Relaxed point defects in Cd5TeSe4 (P3m1)

Each is one defect in a periodic cell, named by the atoms that it adds and removes. Nearby atoms may have rearranged, and its site needn't be the most stable one. Unless it was free, the lattice is the bulk crystal's, which may come from another functional.

Cl in place of one Se atom (Cd40ClSe31Te8, charge -1), relaxed in r2SCAN+rVV10:
80
Lattice="8.7477 0 0 4.3739 7.5757 0 0 0 35.7115" pbc="T T T"
Cd 6.392 3.986 0.11
Se 8.615 2.667 0.831
Se 10.865 6.385 0.781
Se 4.212 2.601 0.857
Se 6.437 6.522 0.863
Cd 8.597 2.54 3.445
Cd 10.797 6.31 3.401
Cd 4.188 2.504 3.477
Cd 6.397 6.351 3.482
Se 8.595 0.04 4.341
Se 6.41 3.819 4.307
Se 10.794 3.822 4.341
Se 8.638 7.572 4.34
Cd 6.543 3.868 6.93
Cd 4.374 0.071 6.966
Cd 8.737 0.086 6.964
Cd 10.923 3.87 6.964
Se 4.343 2.583 7.817
Se 8.709 2.596 7.817
Se 6.531 6.373 7.815
Se 10.913 6.373 7.832
Cd 4.293 2.482 10.452
Cd 8.662 2.486 10.451
Cd 6.479 6.27 10.45
Cd 10.85 6.272 10.463
Se 6.498 3.764 11.302
Se 10.873 3.762 11.301
Se 8.685 7.552 11.308
Se 13.061 7.553 11.298
Cd 0.048 0.029 13.941
Cd 2.241 3.83 13.945
Cd 6.618 3.819 13.946
Cd 4.434 0.033 13.955
Se 4.406 2.547 14.776
Se 8.788 2.537 14.774
Se 6.592 6.331 14.768
Se 10.971 6.33 14.814
Cd 8.755 2.436 17.428
Cd 4.344 2.469 17.433
Cd 6.524 6.252 17.423
Cd 10.92 6.236 17.483
Se 6.578 3.73 18.212
Se 8.73 7.531 18.236
Se 2.186 3.724 18.306
Se 4.383 7.523 18.309
Cd 4.428 0.015 20.899
Cd 6.72 3.766 20.859
Cd 0.153 0.021 20.998
Cd 2.3 3.774 20.997
Se 11.004 6.333 21.623
Se 4.515 2.518 21.715
Se 8.84 2.52 21.838
Se 6.669 6.24 21.776
Cd 10.853 6.317 24.27
Cd 4.659 2.546 24.384
Cd 6.662 6.001 24.448
Cd 8.76 2.467 24.549
Te 2.349 3.783 25.267
Te 4.431 7.4 25.311
Te 4.354 0.016 25.465
Te 6.701 3.664 25.918
Cd 2.696 3.932 28.07
Cd 4.491 7.211 28.101
Cl 9.62 2.093 28.216
Cd 4.329 0.043 28.308
Cd 7.162 3.501 29.117
Se 10.951 6.321 29.09
Se 4.579 2.513 29.17
Se 6.639 6.197 29.17
Cd 8.421 2.801 31.385
Cd 4.238 2.471 31.803
Cd 6.312 6.302 31.803
Cd 10.946 6.312 31.759
Te 8.61 0.305 32.783
Te 10.736 3.758 32.765
Te 8.65 7.485 32.848
Te 6.326 3.835 33.078
Cd 4.323 0.113 35.631
Cd 8.648 0.172 35.575
Cd 10.83 3.881 35.554

Cl in place of one Se atom (Cd40ClSe31Te8, atomic moments summing to 0.5 μB), relaxed in r2SCAN+rVV10:
80
Lattice="8.7477 0 0 4.3739 7.5757 0 0 0 35.7115" pbc="T T T"
Cd 4.333 0.108 0.016
Cd 6.492 3.93 0.041
Se 4.263 2.629 0.815
Se 8.658 2.626 0.821
Se 10.892 6.383 0.792
Se 6.457 6.463 0.82
Cd 10.816 6.316 3.443
Cd 4.216 2.535 3.46
Cd 8.601 2.541 3.465
Cd 6.411 6.344 3.463
Se 4.266 0.017 4.291
Se 8.619 0.037 4.322
Se 6.425 3.824 4.294
Se 10.804 3.816 4.316
Cd 4.365 0.067 6.936
Cd 6.546 3.86 6.939
Cd 8.738 0.075 6.965
Cd 10.924 3.86 6.958
Se 4.347 2.577 7.792
Se 8.716 2.589 7.799
Se 6.536 6.37 7.795
Se 10.907 6.372 7.798
Cd 4.307 2.494 10.437
Cd 8.679 2.499 10.444
Cd 6.495 6.283 10.441
Cd 10.866 6.284 10.441
Se 6.508 3.773 11.286
Se 10.886 3.773 11.283
Se 8.698 7.561 11.285
Se 13.071 7.561 11.281
Cd 0.049 0.03 13.924
Cd 4.431 0.032 13.928
Cd 2.241 3.824 13.926
Cd 6.613 3.818 13.93
Se 4.408 2.542 14.771
Se 8.788 2.542 14.765
Se 6.597 6.333 14.761
Se 10.972 6.331 14.787
Cd 4.359 2.456 17.414
Cd 8.754 2.452 17.407
Cd 10.929 6.243 17.435
Cd 6.553 6.259 17.402
Se 6.577 3.739 18.217
Se 2.198 3.73 18.284
Se 4.391 7.526 18.278
Se 8.753 7.524 18.271
Cd 6.697 3.778 20.845
Cd 2.318 3.769 20.934
Cd 4.526 7.569 20.926
Cd 8.846 7.56 20.917
Se 4.515 2.505 21.739
Se 11.044 6.301 21.699
Se 8.84 2.51 21.773
Se 6.669 6.25 21.795
Cd 11.01 6.257 24.328
Cd 4.603 2.485 24.375
Cd 8.699 2.517 24.406
Cd 6.637 6.061 24.438
Te 2.306 3.701 25.341
Te 4.485 7.515 25.424
Te 8.814 7.51 25.427
Te 6.666 3.683 25.868
Cd 2.628 3.836 28.091
Cd 4.512 0.007 28.221
Cd 4.547 7.266 28.17
Cl 9.4 2.205 28.9
Cd 6.906 3.635 28.866
Se 11.036 6.255 29.107
Se 4.517 2.448 29.226
Se 6.75 6.289 29.186
Cd 8.21 2.777 31.498
Cd 4.035 2.412 31.848
Cd 10.965 6.273 31.765
Cd 6.404 6.425 31.802
Te 8.608 0.28 32.762
Te 10.57 3.759 32.786
Te 8.716 7.47 32.919
Te 6.13 3.936 32.972
Cd 8.67 0.138 35.594
Cd 10.848 3.885 35.602

Cl in place of one Se atom (Cd40ClSe31Te8, charge +1), relaxed in r2SCAN+rVV10:
80
Lattice="8.7477 0 0 4.3739 7.5757 0 0 0 35.7115" pbc="T T T"
Se 4.393 2.54 0.814
Se 8.765 2.529 0.876
Se 6.569 6.332 0.88
Se 10.969 6.336 0.87
Cd 4.345 2.491 3.408
Cd 10.74 6.187 3.446
Cd 8.72 2.645 3.466
Cd 6.659 6.21 3.47
Cl 0.023 0.008 4.354
Se 4.358 0.018 4.385
Se 2.206 3.749 4.385
Se 6.512 3.75 4.393
Cd 4.414 0.045 7.05
Cd 2.247 3.799 7.048
Cd 0.04 0.021 7.149
Cd 6.578 3.796 7.052
Se 8.772 2.541 7.794
Se 6.59 6.318 7.797
Se 10.96 6.323 7.797
Se 4.396 2.533 7.867
Cd 4.344 2.497 10.542
Cd 8.72 2.496 10.488
Cd 6.532 6.286 10.49
Cd 10.914 6.289 10.491
Se 6.555 3.776 11.281
Se 10.912 3.779 11.28
Se 8.736 7.55 11.28
Se 13.111 7.563 11.277
Cd 0.031 0.025 13.957
Cd 4.403 0.02 13.955
Cd 2.213 3.814 13.956
Cd 6.592 3.813 13.955
Se 4.388 2.536 14.747
Se 8.762 2.536 14.754
Se 6.575 6.324 14.754
Se 10.952 6.326 14.753
Cd 4.344 2.499 17.412
Cd 8.718 2.499 17.418
Cd 6.531 6.286 17.418
Cd 10.905 6.287 17.417
Se 6.546 3.774 18.231
Se 10.921 3.775 18.23
Se 8.733 7.564 18.23
Se 13.107 7.563 18.232
Cd 0.033 0.029 20.884
Cd 4.407 0.029 20.883
Cd 2.22 3.816 20.883
Cd 6.594 3.816 20.883
Se 4.391 2.54 21.711
Se 8.765 2.54 21.712
Se 6.578 6.328 21.712
Se 10.952 6.328 21.711
Cd 4.345 2.501 24.34
Cd 8.719 2.501 24.341
Cd 6.532 6.289 24.34
Cd 10.906 6.288 24.34
Te 6.545 3.776 25.478
Te 10.92 3.776 25.478
Te 8.732 7.564 25.478
Te 13.106 7.564 25.476
Cd 0.036 0.03 28.272
Cd 4.411 0.033 28.272
Cd 2.227 3.818 28.272
Cd 6.595 3.817 28.272
Se 4.393 2.54 29.148
Se 8.767 2.541 29.135
Se 6.58 6.329 29.135
Se 10.954 6.329 29.139
Cd 8.706 2.491 31.739
Cd 6.522 6.274 31.739
Cd 10.893 6.276 31.744
Cd 4.33 2.486 31.756
Te 6.537 3.765 32.9
Te 10.902 3.766 32.903
Te 8.719 7.545 32.905
Te 13.098 7.552 32.899
Cd 0.045 0.035 35.665
Cd 4.412 0.024 35.675
Cd 2.219 3.823 35.673
Cd 6.603 3.823 35.671

Cl in place of one Se atom (Cd40ClSe31Te8, charge +1), relaxed in HSE06:
80
Lattice="8.7477 0 0 4.3739 7.5757 0 0 0 35.7115" pbc="T T T"
Se 4.398 2.544 0.813
Se 8.77 2.535 0.868
Se 6.576 6.334 0.87
Se 10.97 6.338 0.86
Cd 4.341 2.489 3.405
Cd 10.722 6.176 3.43
Cd 8.715 2.646 3.457
Cd 6.661 6.201 3.458
Cl 0.021 0.006 4.346
Se 4.352 0.014 4.375
Se 2.199 3.745 4.375
Se 6.511 3.747 4.382
Cd 4.419 0.051 7.046
Cd 2.252 3.804 7.044
Cd 6.581 3.8 7.045
Cd 0.045 0.027 7.159
Se 8.775 2.55 7.794
Se 6.596 6.32 7.796
Se 10.964 6.327 7.797
Se 4.401 2.539 7.862
Cd 4.339 2.492 10.546
Cd 8.715 2.493 10.495
Cd 6.529 6.281 10.496
Cd 10.909 6.285 10.497
Se 6.549 3.772 11.281
Se 10.908 3.775 11.281
Se 8.732 7.545 11.281
Se 13.107 7.559 11.274
Cd 0.036 0.03 13.963
Cd 4.409 0.023 13.965
Cd 2.217 3.819 13.965
Cd 6.598 3.818 13.964
Se 4.393 2.54 14.746
Se 8.767 2.54 14.757
Se 6.58 6.329 14.756
Se 10.957 6.331 14.755
Cd 4.34 2.495 17.419
Cd 8.714 2.494 17.427
Cd 6.527 6.283 17.427
Cd 10.901 6.283 17.426
Se 6.541 3.77 18.23
Se 10.917 3.77 18.23
Se 8.729 7.56 18.23
Se 13.103 7.559 18.233
Cd 0.037 0.033 20.889
Cd 4.411 0.033 20.887
Cd 2.224 3.821 20.887
Cd 6.598 3.82 20.887
Se 4.395 2.544 21.715
Se 8.769 2.545 21.716
Se 6.583 6.332 21.716
Se 10.956 6.332 21.716
Cd 4.34 2.496 24.348
Cd 8.715 2.496 24.349
Cd 6.528 6.284 24.35
Cd 10.901 6.284 24.349
Te 6.542 3.771 25.481
Te 10.916 3.771 25.483
Te 8.729 7.56 25.482
Te 13.102 7.559 25.481
Cd 0.04 0.034 28.27
Cd 4.415 0.036 28.272
Cd 2.23 3.821 28.272
Cd 6.599 3.82 28.271
Se 4.397 2.544 29.148
Se 8.771 2.544 29.134
Se 6.583 6.332 29.134
Se 10.958 6.332 29.138
Cd 8.7 2.486 31.738
Cd 6.515 6.271 31.738
Cd 10.889 6.273 31.741
Cd 4.325 2.483 31.756
Te 6.532 3.763 32.895
Te 10.897 3.766 32.897
Te 8.718 7.542 32.897
Te 13.091 7.55 32.896
Cd 0.05 0.038 35.661
Cd 4.417 0.03 35.666
Cd 2.226 3.826 35.665
Cd 6.606 3.826 35.664

Cl in place of one Se atom (Cd40ClSe31Te8, charge -1), relaxed in HSE06:
80
Lattice="8.7477 0 0 4.3739 7.5757 0 0 0 35.7115" pbc="T T T"
Cd 2.117 3.555 0.046
Cd 6.747 3.539 0.112
Cd 4.402 7.39 0.357
Se 6.713 6.123 0.699
Se 10.809 6.121 0.68
Se 4.4 2.429 0.811
Se 8.805 2.302 1.204
Cl 4.338 6.618 3.246
Cd 10.57 5.898 3.315
Cd 6.85 5.971 3.327
Cd 4.359 2.5 3.475
Cd 8.712 1.856 4.177
Se 6.592 3.613 4.349
Se 8.745 7.512 4.303
Se 2.147 3.575 4.38
Cd 8.766 0.459 6.532
Cd 4.405 0.062 6.992
Cd 6.636 4.005 6.974
Cd 11.039 3.991 7.004
Se 11.065 6.532 7.725
Se 6.458 6.558 7.708
Se 4.446 2.618 7.78
Se 8.81 2.86 7.944
Cd 6.446 6.427 10.328
Cd 10.903 6.4 10.339
Cd 4.303 2.572 10.4
Cd 8.661 2.695 10.517
Se 4.329 0.055 11.248
Se 8.69 0.148 11.293
Se 6.454 3.945 11.308
Se 10.933 3.914 11.311
Cd 4.426 0.14 13.869
Cd 8.797 0.171 13.906
Cd 6.596 3.972 13.924
Cd 11.021 3.962 13.925
Se 4.415 2.638 14.788
Se 8.78 2.689 14.77
Se 6.587 6.475 14.796
Se 10.966 6.466 14.794
Cd 4.31 2.535 17.413
Cd 8.682 2.558 17.393
Cd 6.49 6.341 17.419
Cd 10.868 6.34 17.416
Se 4.328 0.035 18.285
Se 8.699 0.053 18.273
Se 6.514 3.829 18.271
Se 10.895 3.827 18.27
Cd 4.424 0.099 20.919
Cd 8.795 0.1 20.909
Cd 6.606 3.881 20.906
Cd 10.985 3.88 20.905
Se 4.4 2.603 21.778
Se 8.775 2.605 21.759
Se 6.589 6.39 21.756
Se 10.963 6.387 21.762
Cd 4.318 2.484 24.417
Cd 8.695 2.497 24.394
Cd 6.528 6.286 24.388
Cd 10.876 6.285 24.395
Te 6.528 3.775 25.52
Te 10.893 3.773 25.532
Te 13.093 7.551 25.504
Te 8.713 7.55 25.568
Cd 6.624 3.797 28.341
Cd 4.427 7.538 28.316
Cd 2.222 3.788 28.355
Cd 8.795 7.554 28.411
Se 4.411 2.522 29.136
Se 8.776 2.472 29.151
Se 6.574 6.281 29.22
Se 10.983 6.284 29.203
Cd 8.726 2.308 31.789
Cd 4.377 2.467 31.781
Cd 6.431 6.155 31.899
Cd 10.95 6.175 31.877
Te 8.709 7.488 32.762
Te 2.154 3.629 32.902
Te 6.598 3.617 32.968
Te 4.328 7.459 33.103
Cd 8.777 7.553 35.565

Br in place of one Te atom (BrCd40Se32Te7, charge -1), relaxed in r2SCAN+rVV10:
80
Lattice="8.7477 0 0 4.3739 7.5757 0 0 0 35.7115" pbc="T T T"
Cd 2.285 3.954 0.038
Cd 6.632 3.977 0.043
Se 4.441 2.653 0.888
Se 8.805 2.679 0.861
Se 6.602 6.493 0.875
Se 10.984 6.47 0.87
Cd 4.313 2.526 3.513
Cd 8.687 2.55 3.487
Cd 6.492 6.337 3.499
Cd 10.876 6.335 3.497
Se 8.703 0.045 4.348
Se 6.518 3.826 4.343
Se 10.897 3.824 4.345
Se 4.333 0.021 4.36
Cd 0.057 0.091 6.986
Cd 4.433 0.089 6.999
Cd 2.246 3.874 6.985
Cd 6.615 3.875 6.983
Se 4.41 2.596 7.839
Se 8.782 2.598 7.821
Se 6.595 6.383 7.823
Se 10.973 6.381 7.827
Cd 4.295 2.454 10.488
Cd 8.669 2.459 10.466
Cd 6.489 6.244 10.466
Cd 10.851 6.246 10.471
Se 6.509 3.74 11.291
Se 10.872 3.739 11.29
Se 8.689 7.521 11.311
Se 13.066 7.523 11.278
Cd 4.422 7.563 13.93
Cd 2.21 3.809 13.95
Cd 6.624 3.813 13.951
Cd 8.789 7.572 13.978
Se 4.4 2.534 14.699
Se 8.771 2.493 14.75
Se 6.576 6.305 14.802
Se 10.967 6.307 14.775
Cd 8.672 2.321 17.408
Cd 4.308 2.44 17.354
Cd 6.435 6.195 17.485
Cd 10.882 6.194 17.456
Se 8.683 7.501 18.112
Se 2.118 3.657 18.156
Se 6.523 3.652 18.187
Se 13.045 7.455 18.377
Cd 4.419 0.044 20.773
Cd 6.761 3.627 20.844
Cd 10.827 3.661 20.824
Cd 8.777 0.06 21.134
Se 6.649 6.215 21.475
Se 10.853 6.206 21.55
Se 4.393 2.539 21.618
Se 8.792 2.517 21.999
Cd 6.822 5.99 24.073
Br 4.32 7.079 24.136
Cd 10.54 5.876 24.165
Cd 4.394 2.435 24.25
Te 6.642 3.61 25.411
Te 2.186 3.543 25.53
Te 8.703 7.503 25.493
Cd 8.734 1.696 25.812
Cd 8.799 0.324 28.08
Cd 6.653 3.994 28.234
Cd 11.046 3.987 28.338
Cd 4.407 0.07 28.356
Se 4.466 2.625 29.113
Se 6.508 6.5 29.121
Se 11.039 6.505 29.126
Se 8.817 2.864 29.298
Cd 4.347 2.58 31.729
Cd 10.951 6.434 31.736
Cd 6.462 6.456 31.735
Cd 8.702 2.86 31.867
Te 4.356 0.064 32.895
Te 8.711 0.263 32.894
Te 6.45 3.976 32.973
Te 11.001 3.951 32.969
Cd 4.447 0.162 35.679
Cd 8.809 0.166 35.671

Br in place of one Te atom (BrCd90Se72Te17, charge +1), relaxed in r2SCAN+rVV10:
180
Lattice="13.1216 0 0 6.5608 11.3636 0 0 0 35.7115" pbc="T T T"
Cd 13.143 7.591 0.033
Cd 4.412 0.027 0.056
Cd 8.748 0.03 0.056
Cd 2.228 3.812 0.056
Cd 6.579 3.8 0.06
Cd 10.932 3.814 0.056
Cd 4.398 7.566 0.057
Cd 8.766 7.563 0.057
Cd 0.02 0.015 0.212
Se 13.135 2.553 0.847
Se 8.775 10.1 0.846
Se 17.499 10.105 0.845
Se 4.392 2.536 0.89
Se 8.759 2.539 0.89
Se 6.576 6.317 0.89
Se 10.956 6.327 0.881
Se 15.32 6.327 0.878
Se 13.137 10.106 0.878
Cd 4.358 2.508 3.549
Cd 8.729 2.509 3.549
Cd 13.105 2.511 3.53
Cd 6.543 6.293 3.549
Cd 10.919 6.296 3.543
Cd 15.29 6.297 3.541
Cd 8.733 10.082 3.529
Cd 13.105 10.081 3.541
Cd 17.479 10.084 3.529
Se 10.925 3.773 4.344
Se 15.293 3.774 4.344
Se 8.736 7.565 4.343
Se 13.109 7.562 4.349
Se 17.482 7.567 4.342
Se 10.92 11.347 4.343
Se 15.299 11.347 4.342
Se 19.671 11.351 4.331
Se 6.548 3.774 4.357
Cd 0.019 0.016 7.002
Cd 4.392 0.014 7.005
Cd 8.768 0.015 7.004
Cd 2.205 3.803 7.005
Cd 6.58 3.803 7.013
Cd 10.955 3.803 7.006
Cd 4.393 7.593 7.004
Cd 8.767 7.592 7.005
Cd 13.141 7.591 7.008
Se 4.386 2.535 7.819
Se 8.764 2.536 7.819
Se 13.136 2.535 7.818
Se 6.575 6.327 7.818
Se 10.948 6.325 7.819
Se 15.324 6.325 7.818
Se 8.76 10.113 7.818
Se 13.136 10.114 7.818
Se 17.512 10.114 7.817
Cd 4.355 2.508 10.474
Cd 8.73 2.508 10.474
Cd 13.103 2.508 10.474
Cd 6.543 6.296 10.474
Cd 10.916 6.296 10.475
Cd 15.291 6.296 10.474
Cd 8.729 10.084 10.474
Cd 13.104 10.084 10.474
Cd 17.478 10.084 10.474
Se 6.547 3.775 11.292
Se 10.921 3.775 11.292
Se 15.295 3.775 11.292
Se 8.734 7.563 11.292
Se 13.108 7.563 11.292
Se 17.482 7.563 11.292
Se 10.921 11.35 11.292
Se 15.295 11.351 11.292
Se 19.669 11.351 11.292
Cd 0.02 0.017 13.943
Cd 4.394 0.017 13.944
Cd 8.768 0.017 13.944
Cd 2.207 3.805 13.944
Cd 6.581 3.805 13.944
Cd 10.955 3.805 13.944
Cd 4.394 7.592 13.944
Cd 8.768 7.592 13.944
Cd 13.142 7.593 13.944
Se 4.389 2.538 14.769
Se 8.763 2.538 14.769
Se 13.137 2.537 14.769
Se 6.576 6.326 14.769
Se 10.95 6.326 14.769
Se 15.324 6.326 14.77
Se 8.763 10.113 14.769
Se 13.137 10.113 14.77
Se 17.511 10.113 14.769
Cd 4.355 2.507 17.415
Cd 8.728 2.507 17.415
Cd 13.102 2.507 17.415
Cd 6.541 6.294 17.415
Cd 10.915 6.295 17.415
Cd 15.289 6.295 17.416
Cd 8.728 10.082 17.415
Cd 13.102 10.082 17.415
Cd 17.476 10.082 17.415
Se 6.546 3.773 18.249
Se 10.92 3.774 18.247
Se 15.294 3.774 18.248
Se 8.733 7.561 18.247
Se 13.107 7.562 18.249
Se 17.481 7.561 18.248
Se 10.92 11.349 18.247
Se 15.294 11.349 18.248
Se 19.668 11.349 18.247
Cd 0.019 0.015 20.89
Cd 4.394 0.016 20.889
Cd 8.765 0.016 20.89
Cd 2.207 3.804 20.89
Cd 6.58 3.803 20.892
Cd 10.953 3.804 20.89
Cd 4.393 7.589 20.89
Cd 8.767 7.589 20.89
Cd 13.141 7.591 20.891
Se 4.387 2.535 21.733
Se 8.763 2.536 21.732
Se 13.136 2.537 21.727
Se 6.575 6.324 21.732
Se 10.949 6.324 21.733
Se 15.322 6.324 21.733
Se 8.763 10.111 21.727
Se 13.135 10.111 21.733
Se 17.509 10.111 21.728
Cd 4.347 2.498 24.36
Cd 8.729 2.5 24.359
Cd 13.1 2.51 24.352
Cd 6.54 6.291 24.358
Cd 10.916 6.29 24.361
Cd 15.283 6.288 24.36
Cd 8.735 10.07 24.352
Cd 13.098 10.075 24.361
Cd 17.465 10.072 24.353
Te 6.544 3.767 25.489
Te 10.921 3.77 25.505
Te 15.289 3.768 25.506
Te 8.733 7.556 25.505
Te 13.105 7.557 25.509
Te 17.478 7.556 25.503
Te 10.917 11.342 25.506
Te 15.292 11.343 25.503
Te 19.668 11.344 25.476
Cd 0.021 0.01 28.265
Cd 4.397 0.005 28.311
Cd 8.756 0.009 28.308
Cd 2.205 3.805 28.311
Cd 6.579 3.798 28.292
Cd 10.955 3.803 28.31
Cd 4.386 7.579 28.308
Cd 8.771 7.581 28.31
Cd 13.14 7.586 28.315
Se 4.387 2.53 29.145
Se 8.76 2.532 29.146
Se 6.573 6.317 29.148
Se 13.135 2.508 29.174
Se 10.948 6.318 29.177
Se 15.32 6.319 29.18
Se 8.742 10.114 29.174
Se 13.134 10.105 29.181
Se 17.524 10.116 29.164
Cd 4.371 2.508 31.761
Cd 8.706 2.514 31.762
Cd 13.102 2.574 31.781
Cd 6.541 6.257 31.764
Cd 10.911 6.281 31.805
Cd 15.296 6.282 31.81
Cd 8.794 10.027 31.779
Cd 17.388 10.026 31.762
Cd 13.096 10.083 31.812
Te 4.333 0 32.941
Te 8.748 0.006 32.939
Te 2.181 3.737 32.94
Te 10.91 3.739 32.941
Te 6.544 3.763 32.947
Te 4.391 7.557 32.94
Te 8.705 7.55 32.943
Te 13.106 7.553 32.93
Br 6.55 11.345 32.93

Br in place of one Te atom (BrCd40Se32Te7, charge +1), relaxed in HSE06:
80
Lattice="8.7477 0 0 4.3739 7.5757 0 0 0 35.7115" pbc="T T T"
Cd 4.411 0.052 0.058
Cd 2.244 3.808 0.06
Cd 6.571 3.802 0.067
Cd 0.038 0.032 0.197
Se 8.768 2.555 0.827
Se 6.59 6.322 0.826
Se 10.956 6.329 0.826
Se 4.392 2.539 0.89
Cd 8.718 2.499 3.535
Cd 6.531 6.284 3.533
Cd 10.91 6.288 3.532
Cd 4.341 2.495 3.576
Se 6.549 3.775 4.318
Se 10.912 3.779 4.317
Se 8.733 7.55 4.317
Se 13.109 7.562 4.31
Cd 0.034 0.028 7.003
Cd 4.407 0.023 7.003
Cd 2.216 3.818 7.003
Cd 6.595 3.816 7.003
Se 4.391 2.539 7.786
Se 8.766 2.539 7.794
Se 6.578 6.328 7.794
Se 10.955 6.329 7.793
Cd 4.341 2.499 10.459
Cd 8.715 2.499 10.466
Cd 6.528 6.287 10.467
Cd 10.902 6.287 10.466
Se 6.542 3.774 11.271
Se 10.918 3.774 11.27
Se 8.73 7.563 11.271
Se 13.104 7.563 11.273
Cd 0.032 0.031 13.93
Cd 4.406 0.031 13.928
Cd 2.219 3.819 13.928
Cd 6.593 3.819 13.928
Se 4.391 2.543 14.752
Se 8.765 2.543 14.753
Se 6.578 6.33 14.753
Se 10.951 6.33 14.753
Cd 4.339 2.496 17.393
Cd 8.714 2.495 17.395
Cd 6.527 6.283 17.395
Cd 10.9 6.283 17.394
Se 6.542 3.772 18.238
Se 10.917 3.772 18.238
Se 8.73 7.561 18.237
Se 13.103 7.56 18.236
Cd 0.035 0.033 20.864
Cd 4.41 0.036 20.865
Cd 2.225 3.82 20.865
Cd 6.594 3.819 20.865
Se 4.392 2.543 21.736
Se 8.767 2.543 21.723
Se 6.58 6.331 21.722
Se 10.953 6.331 21.725
Cd 4.337 2.492 24.347
Cd 8.711 2.494 24.329
Cd 6.53 6.278 24.328
Cd 10.895 6.279 24.33
Te 6.543 3.771 25.49
Te 10.906 3.771 25.491
Te 8.725 7.55 25.494
Te 13.101 7.553 25.482
Cd 0.043 0.031 28.241
Cd 4.411 0.014 28.26
Cd 2.214 3.825 28.256
Cd 6.611 3.824 28.256
Se 4.395 2.539 29.09
Se 8.767 2.523 29.175
Se 6.567 6.33 29.178
Se 10.968 6.334 29.17
Cd 4.358 2.497 31.666
Cd 10.773 6.206 31.748
Cd 8.73 2.585 31.762
Cd 6.624 6.217 31.766
Te 4.348 0.032 32.931
Te 2.218 3.737 32.932
Te 6.519 3.734 32.945
Br 4.382 7.569 32.889

Br in place of one Te atom (BrCd40Se32Te7, atomic moments summing to 0.5 μB), relaxed in HSE06:
80
Lattice="8.7477 0 0 4.3739 7.5757 0 0 0 35.7115" pbc="T T T"
Cd 4.419 0.062 0.046
Cd 2.25 3.818 0.051
Cd 6.585 3.813 0.061
Cd 0.045 0.04 0.15
Se 8.779 2.563 0.845
Se 6.599 6.333 0.84
Se 10.959 6.338 0.841
Se 4.4 2.549 0.899
Cd 8.716 2.499 3.514
Cd 6.53 6.28 3.508
Cd 10.906 6.286 3.508
Cd 4.337 2.491 3.555
Se 6.546 3.772 4.344
Se 10.912 3.778 4.345
Se 8.731 7.548 4.345
Se 13.108 7.561 4.332
Cd 0.041 0.032 6.984
Cd 4.414 0.029 6.991
Cd 2.224 3.823 6.991
Cd 6.602 3.821 6.99
Se 4.397 2.543 7.812
Se 8.772 2.542 7.817
Se 6.583 6.332 7.818
Se 10.962 6.334 7.817
Cd 4.34 2.497 10.454
Cd 8.713 2.496 10.459
Cd 6.526 6.285 10.46
Cd 10.901 6.285 10.459
Se 6.542 3.773 11.286
Se 10.917 3.773 11.285
Se 8.729 7.562 11.285
Se 13.103 7.562 11.289
Cd 0.034 0.033 13.932
Cd 4.407 0.033 13.929
Cd 2.221 3.82 13.928
Cd 6.594 3.82 13.929
Se 4.391 2.544 14.755
Se 8.766 2.545 14.756
Se 6.579 6.331 14.756
Se 10.952 6.332 14.755
Cd 4.339 2.498 17.399
Cd 8.713 2.498 17.399
Cd 6.527 6.284 17.399
Cd 10.9 6.285 17.399
Se 6.542 3.773 18.226
Se 10.916 3.774 18.226
Se 8.729 7.562 18.224
Se 13.103 7.562 18.222
Cd 0.032 0.033 20.866
Cd 4.406 0.034 20.867
Cd 2.22 3.819 20.871
Cd 6.592 3.818 20.871
Se 4.39 2.542 21.702
Se 8.764 2.543 21.696
Se 6.577 6.332 21.692
Se 10.951 6.332 21.694
Cd 4.332 2.49 24.337
Cd 8.706 2.496 24.329
Cd 6.528 6.284 24.322
Cd 10.899 6.285 24.325
Te 6.534 3.772 25.454
Te 10.906 3.773 25.454
Te 8.725 7.552 25.462
Te 13.101 7.558 25.456
Cd 0.045 0.027 28.258
Cd 4.411 0.012 28.271
Cd 2.212 3.825 28.26
Cd 6.601 3.825 28.26
Se 4.391 2.538 29.078
Se 8.764 2.531 29.136
Se 10.968 6.333 29.136
Se 6.57 6.33 29.154
Cd 4.366 2.499 31.676
Cd 8.741 2.595 31.741
Cd 10.826 6.248 31.742
Cd 6.582 6.246 31.764
Te 4.349 0.022 32.917
Br 8.752 0.026 32.917
Te 6.531 3.747 32.938
Te 2.222 3.761 32.921
